Relaxed crystal structures

MnFe2Ge3 (Cmmm), relaxed in r2SCAN:
{"group": "Cmmm", "cell": {"a": 4.949, "b": 8.704, "c": 4.101}, "sites": [["Mn", "2a", 0, 0, 0], ["Fe", "4e", 0.25, 0.25, 0], ["Ge", "2b", 0.5, 0, 0], ["Ge", "4j", 0, 0.1671, 0.5]]}

GdMn2Ge2 (I4/mmm), relaxed in r2SCAN:
{"group": "I4/mmm", "cell": {"a": 4.073, "c": 11.059}, "sites": [["Gd", "2a", 0, 0, 0], ["Mn", "4d", 0, 0.5, 0.25], ["Ge", "4e", 0, 0, 0.3839]]}
